Relaxed point defects in ScTaO4 (P2/c)

Each is one defect in a periodic cell, named by the atoms that it adds and removes. Nearby atoms may have rearranged, and its site needn't be the most stable one. Unless it was free, the lattice is the bulk crystal's, which may come from another functional.

V in place of one Sc atom (O64Sc15Ta16V, charge -2, atomic moments summing to 3.5 μB), loosely relaxed in r2SCAN:
96
Lattice="9.613 -5.6896 -0.0004 -9.613 -5.6896 0.0004 0.252 -5.6896 -10.2183" pbc="T T T"
O -3.215 -14.83 -9.889
O 1.6 -14.828 -9.868
O -3.214 -9.14 -9.897
O 1.601 -9.137 -9.882
O -3.422 -12.035 -9.727
O 1.374 -12.027 -9.729
O 6.168 -12.037 -9.745
O 1.406 -6.336 -9.711
V 0.223 -16.176 -8.944
Ta -2.16 -13.242 -8.939
Ta 2.604 -13.242 -8.937
Sc -4.576 -10.389 -8.936
Sc 0.224 -10.377 -8.941
Sc 5.023 -10.388 -8.948
Ta -2.193 -7.529 -8.939
Ta 2.635 -7.53 -8.941
O -0.926 -12.027 -8.156
O 3.867 -12.037 -8.158
O -0.962 -6.335 -8.177
O -5.723 -12.035 -8.142
O -1.152 -14.832 -8.019
O -5.95 -9.138 -7.995
O -1.157 -9.137 -8.006
O 3.656 -9.146 -7.989
O 1.553 -13.592 -7.297
O -3.287 -7.931 -7.332
O 1.532 -7.927 -7.326
O 6.337 -7.926 -7.326
O -3.491 -10.725 -7.17
O 1.305 -10.716 -7.179
O 6.11 -10.725 -7.187
O 1.311 -5.013 -7.172
Sc 0.155 -12.378 -6.391
Ta -7.062 -9.542 -6.396
Ta -2.241 -9.532 -6.391
Ta 2.554 -9.535 -6.388
Ta 7.385 -9.535 -6.432
Sc -4.668 -6.686 -6.393
Sc 4.963 -6.692 -6.38
Sc 0.154 -6.646 -6.43
O -5.807 -10.726 -5.583
O -0.999 -10.722 -5.589
O 3.798 -10.722 -5.584
O -1.003 -5.032 -5.587
O -1.224 -7.919 -5.457
O -6.019 -7.928 -5.426
O 3.586 -7.937 -5.437
O 8.4 -7.93 -5.45
O 1.472 -9.15 -4.768
O -8.135 -9.142 -4.761
O -3.333 -9.138 -4.78
O 6.287 -9.138 -4.783
O 1.245 -12.041 -4.629
O 1.242 -6.364 -4.633
O -3.564 -6.346 -4.635
O 6.058 -6.347 -4.623
Sc -4.712 -10.376 -3.833
Sc 0.091 -10.39 -3.826
Sc 4.901 -10.361 -3.834
Ta -7.113 -7.525 -3.825
Ta -2.31 -7.524 -3.842
Ta 2.491 -7.542 -3.826
Ta 7.309 -7.543 -3.842
Sc 0.097 -4.699 -3.843
O -1.053 -12.056 -3.032
O -1.056 -6.353 -3.036
O -5.859 -6.348 -3.031
O 3.743 -6.349 -3.043
O -6.092 -9.139 -2.887
O -1.29 -9.144 -2.908
O 3.516 -9.138 -2.881
O -1.282 -3.459 -2.895
O -3.402 -7.927 -2.24
O 1.403 -7.93 -2.216
O 6.217 -7.935 -2.228
O 1.416 -2.228 -2.207
O 1.192 -10.72 -2.079
O -3.607 -5.031 -2.084
O 1.191 -5.03 -2.078
O 5.995 -5.034 -2.079
Ta -2.358 -9.54 -1.271
Sc -4.754 -6.687 -1.27
Sc 0.034 -6.688 -1.273
Sc 4.838 -6.693 -1.286
Ta -2.364 -3.847 -1.278
Ta 2.433 -3.843 -1.275
Ta 2.419 -9.538 -1.237
Sc 0.036 -0.959 -1.235
O -1.12 -10.701 -0.496
O -5.919 -5.034 -0.479
O -1.112 -5.025 -0.484
O 3.683 -5.036 -0.494
O -1.362 -7.904 -0.368
O 3.46 -7.925 -0.337
O -1.345 -2.237 -0.337
O 3.48 -2.246 -0.332

V in place of one Sc atom (O64Sc15Ta16V, charge -1, atomic moments summing to 2.7 μB), loosely relaxed in r2SCAN:
96
Lattice="9.613 -5.6896 -0.0004 -9.613 -5.6896 0.0004 0.252 -5.6896 -10.2183" pbc="T T T"
O -3.215 -14.829 -9.894
O 1.601 -14.826 -9.871
O -3.215 -9.144 -9.898
O 1.605 -9.141 -9.883
O 6.166 -12.042 -9.75
O -3.425 -12.042 -9.73
O 1.371 -12.029 -9.734
O 1.405 -6.343 -9.713
V 0.221 -16.177 -8.943
Ta -2.158 -13.237 -8.945
Ta 2.601 -13.238 -8.939
Sc -4.584 -10.387 -8.937
Sc 0.221 -10.374 -8.942
Sc 5.026 -10.387 -8.948
Ta -2.194 -7.526 -8.941
Ta 2.637 -7.526 -8.943
O 3.868 -12.042 -8.154
O -0.961 -6.343 -8.173
O -5.723 -12.042 -8.134
O -0.927 -12.029 -8.15
O -1.158 -14.826 -8.013
O -5.956 -9.139 -7.99
O -1.162 -9.141 -8.001
O 3.658 -9.145 -7.986
O 1.561 -13.592 -7.299
O -3.279 -7.936 -7.332
O 1.544 -7.93 -7.328
O 6.349 -7.924 -7.332
O -3.489 -10.725 -7.173
O 1.308 -10.716 -7.181
O 6.117 -10.728 -7.189
O 1.316 -5.014 -7.174
Sc 0.158 -12.384 -6.389
Ta -7.06 -9.548 -6.39
Ta -2.241 -9.537 -6.386
Ta 2.559 -9.54 -6.385
Ta 7.39 -9.541 -6.429
Sc -4.662 -6.692 -6.389
Sc 0.162 -6.652 -6.429
Sc 4.971 -6.698 -6.377
O -5.801 -10.729 -5.586
O -0.995 -10.722 -5.589
O 3.806 -10.725 -5.588
O -0.995 -5.034 -5.594
O -1.221 -7.918 -5.456
O -6.018 -7.928 -5.421
O 3.59 -7.938 -5.432
O 8.404 -7.931 -5.441
O -8.135 -9.139 -4.762
O -3.332 -9.135 -4.784
O 1.475 -9.148 -4.773
O 6.285 -9.133 -4.795
O 1.25 -12.033 -4.628
O 1.246 -6.357 -4.632
O -3.558 -6.338 -4.632
O 6.063 -6.34 -4.623
Sc -4.711 -10.367 -3.833
Sc 0.094 -10.381 -3.825
Sc 4.902 -10.352 -3.833
Ta -7.114 -7.52 -3.823
Ta -2.307 -7.52 -3.842
Ta 2.494 -7.536 -3.826
Ta 7.31 -7.535 -3.84
Sc 0.097 -4.691 -3.842
O -1.055 -12.047 -3.034
O -5.863 -6.337 -3.034
O -1.059 -6.343 -3.038
O 3.74 -6.34 -3.044
O -6.09 -9.135 -2.882
O -1.288 -9.14 -2.904
O 3.518 -9.133 -2.872
O -1.285 -3.458 -2.893
O -3.404 -7.928 -2.244
O 1.4 -7.931 -2.224
O 6.214 -7.938 -2.234
O 1.413 -2.228 -2.21
O 1.185 -10.723 -2.072
O -3.615 -5.034 -2.077
O 1.186 -5.032 -2.077
O 5.991 -5.039 -2.08
Ta -2.363 -9.548 -1.275
Sc -4.761 -6.692 -1.275
Sc 0.032 -6.694 -1.277
Sc 4.833 -6.698 -1.288
Ta -2.368 -3.85 -1.28
Ta 2.432 -3.847 -1.28
Ta 2.414 -9.541 -1.238
Sc 0.029 -0.962 -1.236
O -1.125 -10.703 -0.492
O -5.926 -5.039 -0.477
O -1.117 -5.027 -0.484
O 3.679 -5.035 -0.492
O -1.37 -7.902 -0.367
O 3.455 -7.925 -0.334
O -1.352 -2.24 -0.338
O 3.471 -2.247 -0.333

V in place of one Sc atom (O160Sc39Ta40V, atomic moments summing to 1.9 μB), relaxed in r2SCAN:
240
Lattice="-14.5454 0 5.1097 -9.487 11.3792 -5.1087 -9.487 -11.3792 -5.1087" pbc="T T T"
Ta -16.603 -1.828 -8.935
V -19.005 0.905 -8.941
O -20.136 -0.626 -8.181
O -15.358 -0.648 -8.141
O -20.341 2.19 -8.059
O -15.583 -3.438 -7.994
O -15.581 2.247 -7.983
O -17.688 -2.233 -7.327
O -17.676 3.476 -7.296
O -22.704 0.649 -7.19
O -17.944 0.695 -7.223
Sc -14.254 -6.7 -6.383
Ta -16.665 -3.856 -6.383
Ta -21.463 -3.849 -6.388
Ta -11.861 -3.848 -6.388
Sc -23.872 -1.002 -6.387
Sc -19.065 -0.988 -6.398
Sc -14.264 -1.004 -6.383
Ta -21.437 1.83 -6.425
Ta -16.68 1.832 -6.389
Sc -19.064 4.699 -6.377
Sc -14.27 4.679 -6.389
O -20.219 -5.031 -5.589
O -15.413 -5.036 -5.59
O -10.61 -5.023 -5.59
O -29.853 0.649 -5.581
O -15.431 0.649 -5.592
O -25.024 0.658 -5.592
O -20.207 0.653 -5.597
O -10.608 0.657 -5.592
O -15.416 6.347 -5.59
O -10.608 6.347 -5.592
O -10.848 -7.904 -5.475
O -20.431 3.442 -5.454
O -15.641 -7.93 -5.436
O -25.252 -2.237 -5.438
O -20.441 -2.231 -5.444
O -15.639 -2.245 -5.435
O -10.835 -2.235 -5.438
O -25.251 3.446 -5.437
O -15.639 3.443 -5.432
O -10.833 3.45 -5.438
O -10.836 9.146 -5.445
O -12.944 -9.132 -4.789
O -17.751 -3.451 -4.776
O -22.552 -3.442 -4.784
O -12.948 -3.443 -4.78
O -27.37 2.247 -4.781
O -22.537 2.234 -4.805
O -17.751 2.242 -4.771
O -12.946 2.245 -4.78
O -12.941 7.942 -4.778
O -17.978 -6.342 -4.626
O -13.16 -6.347 -4.624
O -22.78 -0.65 -4.628
O -17.971 -0.65 -4.641
O -32.42 -0.626 -4.591
O -27.594 -0.646 -4.626
O -13.173 -0.649 -4.626
O -22.78 5.029 -4.632
O -17.972 5.046 -4.619
O -13.172 5.039 -4.629
Sc -14.319 -10.363 -3.833
Ta -16.729 -7.522 -3.83
Ta -11.895 -7.531 -3.849
Ta -7.142 -7.531 -3.813
Sc -23.937 -4.674 -3.834
Sc -19.13 -4.687 -3.825
Sc -14.319 -4.685 -3.829
Sc -9.519 -4.678 -3.832
Ta -26.341 -1.824 -3.832
Ta -21.529 -1.829 -3.835
Ta -16.729 -1.834 -3.832
Ta -11.922 -1.828 -3.832
Ta -7.115 -1.828 -3.832
Sc -28.751 1.016 -3.829
Sc -23.925 1.021 -3.839
Sc -19.126 1.007 -3.829
Sc -14.331 1.012 -3.836
Sc -9.518 1.012 -3.832
Ta -21.528 3.845 -3.845
Ta -26.341 3.858 -3.832
Ta -16.725 3.86 -3.829
Ta -11.923 3.861 -3.833
Ta -7.114 3.861 -3.83
Sc -19.133 6.705 -3.828
Sc -14.324 6.702 -3.831
Sc -9.518 6.698 -3.832
Ta -16.728 9.555 -3.83
Ta -11.92 9.551 -3.837
O -20.289 -6.351 -3.03
O -10.66 -6.35 -3.036
O -25.097 -6.334 -3.043
O -15.472 -6.348 -3.035
O -5.877 -6.346 -3.039
O -20.28 -0.652 -3.036
O -15.481 -0.653 -3.037
O -25.089 -0.645 -3.041
O -10.673 -0.65 -3.034
O -5.864 -0.649 -3.037
O -25.092 5.037 -3.036
O -20.285 5.032 -3.045
O -15.475 5.04 -3.033
O -10.675 5.041 -3.035
O -5.865 5.039 -3.034
O -15.476 10.733 -3.037
O -20.533 -9.146 -2.857
O -15.7 -9.133 -2.881
O -15.704 -3.451 -2.883
O -25.316 -3.439 -2.884
O -20.507 -3.445 -2.885
O -10.899 -3.444 -2.882
O -6.089 -3.443 -2.883
O -25.316 2.245 -2.885
O -20.506 2.241 -2.885
O -15.701 2.246 -2.879
O -10.897 2.248 -2.881
O -6.091 2.245 -2.883
O -20.517 7.937 -2.878
O -15.702 7.939 -2.882
O -10.886 7.948 -2.885
O -22.638 -7.937 -2.208
O -17.819 -7.933 -2.224
O -12.973 -7.946 -2.236
O -27.43 -2.235 -2.226
O -22.619 -2.237 -2.228
O -17.816 -2.245 -2.226
O -13.011 -2.241 -2.225
O -8.202 -2.235 -2.225
O -27.428 3.449 -2.226
O -22.621 3.445 -2.237
O -17.816 3.45 -2.224
O -13.008 3.453 -2.223
O -8.204 3.451 -2.225
O -17.817 9.143 -2.224
O -12.998 9.15 -2.227
O -18.046 -10.722 -2.069
O -27.654 -5.032 -2.071
O -22.846 -5.028 -2.075
O -18.043 -5.045 -2.065
O -13.231 -5.039 -2.069
O -8.427 -5.023 -2.073
O -27.657 0.658 -2.071
O -22.843 0.658 -2.074
O -18.037 0.652 -2.073
O -13.238 0.658 -2.073
O -8.429 0.657 -2.071
O -27.656 6.344 -2.072
O -22.85 6.348 -2.073
O -18.043 6.35 -2.07
O -8.429 6.347 -2.071
O -13.228 6.352 -2.072
Ta -16.791 -9.546 -1.277
Sc -24.006 -6.68 -1.285
Sc -19.209 -6.713 -1.269
Sc -14.374 -6.713 -1.284
Ta -21.595 -3.851 -1.278
Ta -16.791 -3.863 -1.277
Ta -11.987 -3.851 -1.275
Ta -7.176 -3.848 -1.275
Sc -24 -1.003 -1.281
Sc -19.191 -1.006 -1.275
Sc -14.391 -1.006 -1.278
Sc -9.582 -1.003 -1.272
Sc -4.773 -1.004 -1.28
Ta -26.404 1.836 -1.278
Ta -21.595 1.836 -1.276
Ta -16.791 1.837 -1.277
Ta -11.988 1.836 -1.277
Ta -7.179 1.836 -1.275
Sc -23.997 4.681 -1.279
Sc -19.197 4.686 -1.281
Sc -14.386 4.686 -1.273
Sc -9.586 4.681 -1.274
Ta -26.405 7.523 -1.279
Ta -21.607 7.53 -1.274
Ta -16.791 7.529 -1.277
Sc -19.198 10.377 -1.275
Ta -21.633 -9.55 -1.237
O -20.352 -5.039 -0.484
O -15.54 -5.045 -0.488
O -10.736 -5.028 -0.478
O -20.344 0.658 -0.48
O -15.546 0.652 -0.48
O -10.739 0.658 -0.479
O -5.925 0.658 -0.482
O -15.54 6.35 -0.483
O -20.354 6.352 -0.481
O -1.093 0.695 -0.44
O -20.609 -7.946 -0.317
O -20.571 -2.241 -0.328
O -15.766 -2.245 -0.327
O -10.963 -2.237 -0.325
O -6.152 -2.235 -0.327
O -10.961 3.444 -0.315
O -20.574 3.452 -0.33
O -15.766 3.45 -0.329
O -20.584 9.15 -0.326
O -17.878 -3.45 0.33
O -22.684 -3.444 0.329
O -13.076 -3.445 0.332
O -8.266 -3.439 0.331
O -22.686 2.248 0.328
O -17.882 2.246 0.326
O -13.077 2.241 0.331
O -8.267 2.245 0.332
O -22.696 7.948 0.332
O -17.88 7.939 0.329
O -22.729 -9.19 0.397
O -22.923 -6.35 0.483
O -18.111 -6.348 0.482
O -18.101 -0.653 0.484
O -13.303 -0.652 0.483
O -22.91 -0.65 0.481
O -8.493 -0.645 0.488
O -3.679 -0.648 0.478
O -22.908 5.041 0.481
O -18.107 5.04 0.48
O -13.297 5.032 0.492
Sc -19.263 -4.685 1.276
Sc -14.453 -4.687 1.272
Ta -16.853 -1.834 1.278
Ta -12.053 -1.829 1.282
Sc -19.251 1.012 1.283
Sc -14.457 1.007 1.276
Sc -9.657 1.02 1.286
Ta -12.055 3.845 1.291
Ta -16.857 3.86 1.275
Sc -19.258 6.702 1.278
O -15.612 -0.65 2.087
O -10.802 -0.65 2.074
O -15.832 -3.451 2.223
O -15.831 2.242 2.217
O -17.943 -2.245 2.882
O -13.141 -2.231 2.891
O -17.944 3.443 2.879
O -18.152 0.649 3.039
O -13.375 0.653 3.043
Sc -14.518 -0.988 3.845
Ta -16.903 1.832 3.835

V in place of one Sc atom (O160Sc39Ta40V, charge +1, atomic moments summing to 1 μB), loosely relaxed in r2SCAN:
240
Lattice="-14.5454 0 5.1097 -9.487 11.3792 -5.1087 -9.487 -11.3792 -5.1087" pbc="T T T"
Ta -16.608 -1.817 -8.932
V -19.036 0.969 -8.905
O -20.112 -0.612 -8.206
O -15.362 -0.641 -8.137
O -20.231 2.068 -8.112
O -15.587 -3.428 -7.995
O -15.582 2.247 -7.979
O -17.687 -2.227 -7.322
O -17.957 0.716 -7.277
O -17.684 3.471 -7.287
O -22.69 0.646 -7.195
Sc -14.272 -6.694 -6.41
Ta -21.458 -3.851 -6.388
Ta -16.666 -3.856 -6.381
Sc -23.869 -1.013 -6.387
Sc -19.072 -0.999 -6.401
Sc -14.263 -1.01 -6.383
Ta -21.475 1.824 -6.368
Ta -16.669 1.838 -6.38
Ta -11.86 1.834 -6.383
Sc -19.061 4.708 -6.367
Sc -14.26 4.68 -6.381
O -20.217 -5.032 -5.588
O -15.414 -5.036 -5.592
O -10.613 -5.029 -5.586
O -29.856 0.646 -5.576
O -15.436 0.643 -5.592
O -25.02 0.652 -5.596
O -20.199 0.654 -5.61
O -10.608 0.655 -5.592
O -15.412 6.345 -5.588
O -10.606 6.347 -5.592
O -10.837 -7.898 -5.487
O -20.437 3.435 -5.462
O -10.833 9.15 -5.451
O -15.628 -7.932 -5.438
O -25.249 -2.238 -5.435
O -20.439 -2.23 -5.444
O -15.637 -2.249 -5.431
O -10.836 -2.24 -5.439
O -25.241 3.444 -5.441
O -15.643 3.438 -5.436
O -10.833 3.45 -5.438
O -12.908 -9.136 -4.773
O -22.55 -3.439 -4.788
O -17.754 -3.449 -4.777
O -12.949 -3.442 -4.784
O -27.368 2.246 -4.786
O -22.544 2.21 -4.8
O -17.755 2.24 -4.776
O -12.949 2.246 -4.778
O -12.936 7.948 -4.778
O -17.965 -0.646 -4.657
O -17.971 -6.342 -4.627
O -13.154 -6.321 -4.647
O -22.778 -0.653 -4.629
O -13.173 -0.652 -4.626
O -32.445 -0.594 -4.553
O -27.594 -0.646 -4.624
O -22.775 5.012 -4.642
O -17.972 5.047 -4.611
O -13.169 5.041 -4.626
Ta -11.914 -7.494 -3.905
Sc -14.315 -10.366 -3.838
Ta -16.726 -7.522 -3.834
Ta -7.138 -7.522 -3.788
Sc -23.934 -4.668 -3.838
Sc -19.128 -4.691 -3.822
Sc -14.329 -4.663 -3.829
Sc -9.515 -4.684 -3.832
Ta -26.345 -1.829 -3.831
Ta -21.529 -1.832 -3.829
Ta -16.732 -1.833 -3.832
Ta -11.92 -1.831 -3.832
Ta -7.112 -1.83 -3.829
Sc -28.747 1.015 -3.828
Sc -23.946 0.994 -3.825
Sc -19.121 0.999 -3.83
Sc -14.328 1.008 -3.832
Sc -9.518 1.01 -3.832
Ta -26.338 3.854 -3.833
Ta -21.511 3.856 -3.832
Ta -16.724 3.86 -3.823
Ta -11.919 3.859 -3.829
Sc -19.128 6.719 -3.825
Sc -14.32 6.705 -3.832
Sc -9.518 6.701 -3.832
Ta -16.726 9.557 -3.831
Ta -11.916 9.551 -3.843
O -20.286 -6.359 -3.025
O -15.455 -6.353 -3.045
O -10.649 -6.387 -3.038
O -25.095 -6.332 -3.047
O -5.882 -6.342 -3.03
O -25.09 -0.651 -3.036
O -20.275 -0.653 -3.039
O -15.483 -0.654 -3.037
O -10.671 -0.654 -3.034
O -5.858 -0.65 -3.035
O -25.089 5.035 -3.04
O -20.281 5.041 -3.042
O -15.474 5.039 -3.035
O -10.672 5.043 -3.033
O -5.868 5.045 -3.046
O -15.468 10.736 -3.039
O -15.685 -9.13 -2.878
O -10.899 -3.455 -2.887
O -25.317 -3.442 -2.885
O -20.504 -3.448 -2.885
O -15.706 -3.448 -2.881
O -6.084 -3.444 -2.882
O -25.318 2.24 -2.886
O -20.508 2.238 -2.897
O -15.703 2.244 -2.88
O -10.894 2.247 -2.88
O -6.083 2.249 -2.886
O -20.516 7.941 -2.874
O -15.696 7.943 -2.881
O -10.878 7.958 -2.883
O -20.533 -9.157 -2.848
O -12.909 -7.977 -2.264
O -22.635 -7.943 -2.2
O -17.812 -7.933 -2.226
O -13.012 -2.251 -2.228
O -27.433 -2.241 -2.228
O -22.617 -2.239 -2.225
O -17.817 -2.249 -2.227
O -8.198 -2.237 -2.223
O -27.428 3.447 -2.226
O -22.616 3.447 -2.244
O -17.818 3.449 -2.223
O -13.005 3.453 -2.219
O -8.197 3.452 -2.226
O -17.814 9.144 -2.225
O -12.988 9.156 -2.229
O -18.042 -10.723 -2.07
O -18.041 -5.052 -2.061
O -13.221 -5.052 -2.08
O -27.656 -5.033 -2.077
O -22.845 -5.025 -2.077
O -8.426 -5.026 -2.072
O -18.034 0.65 -2.075
O -27.659 0.656 -2.069
O -22.843 0.654 -2.073
O -13.237 0.655 -2.072
O -8.424 0.656 -2.072
O -27.654 6.342 -2.071
O -22.847 6.348 -2.076
O -8.427 6.348 -2.073
O -18.04 6.351 -2.069
O -13.225 6.355 -2.073
Ta -16.788 -9.547 -1.28
Sc -23.995 -6.67 -1.294
Sc -19.21 -6.722 -1.265
Sc -14.361 -6.721 -1.299
Ta -26.406 -3.852 -1.281
Ta -21.59 -3.852 -1.277
Ta -16.791 -3.868 -1.272
Ta -11.986 -3.855 -1.276
Ta -7.171 -3.85 -1.275
Sc -23.998 -1.01 -1.274
Sc -19.189 -1.011 -1.273
Sc -14.389 -1.013 -1.281
Sc -9.58 -1.005 -1.272
Sc -4.768 -1.01 -1.279
Ta -21.593 1.834 -1.278
Ta -16.789 1.834 -1.274
Ta -11.985 1.834 -1.276
Ta -7.175 1.835 -1.281
Sc -23.998 4.681 -1.281
Sc -19.192 4.692 -1.274
Sc -14.381 4.688 -1.272
Sc -9.584 4.68 -1.273
Ta -26.401 7.521 -1.284
Ta -21.61 7.533 -1.272
Ta -16.787 7.53 -1.279
Sc -19.198 10.376 -1.277
Ta -21.629 -9.554 -1.242
O -15.53 -5.057 -0.5
O -20.352 -5.047 -0.482
O -10.733 -5.03 -0.475
O -15.545 0.647 -0.477
O -20.341 0.659 -0.481
O -10.736 0.655 -0.479
O -5.916 0.66 -0.485
O -20.353 6.36 -0.48
O -15.537 6.35 -0.484
O -1.052 0.73 -0.393
O -20.634 -7.958 -0.3
O -20.568 -2.246 -0.327
O -15.761 -2.25 -0.324
O -10.96 -2.243 -0.328
O -6.146 -2.237 -0.326
O -10.957 3.442 -0.31
O -20.574 3.454 -0.338
O -15.766 3.451 -0.329
O -20.593 9.161 -0.324
O -22.682 -3.45 0.332
O -17.875 -3.452 0.331
O -13.073 -3.453 0.331
O -8.262 -3.437 0.331
O -22.685 2.247 0.323
O -17.878 2.245 0.331
O -13.074 2.238 0.336
O -8.255 2.243 0.333
O -17.881 7.943 0.325
O -22.704 7.963 0.33
O -22.771 -9.25 0.428
O -22.923 -6.364 0.483
O -18.113 -6.353 0.484
O -22.905 -0.652 0.482
O -18.096 -0.654 0.484
O -13.304 -0.657 0.483
O -8.488 -0.642 0.486
O -3.669 -0.642 0.476
O -22.908 5.044 0.478
O -18.106 5.042 0.486
O -13.295 5.032 0.495
Sc -19.258 -4.682 1.275
Sc -14.45 -4.693 1.267
Ta -16.845 -1.833 1.28
Ta -12.048 -1.832 1.277
Sc -19.248 1.008 1.283
Sc -14.449 0.997 1.276
Sc -9.652 1.019 1.283
Ta -12.055 3.842 1.292
Ta -21.663 3.858 1.271
Ta -16.854 3.861 1.274
Sc -19.261 6.715 1.276
O -10.8 -0.652 2.071
O -15.613 -0.647 2.109
O -15.826 -3.454 2.22
O -15.82 2.24 2.218
O -17.94 -2.247 2.881
O -13.14 -2.228 2.891
O -17.933 3.437 2.89
O -18.137 0.646 3.045
O -13.374 0.644 3.049
Ta -16.89 1.834 3.823
Sc -14.504 -0.993 3.857
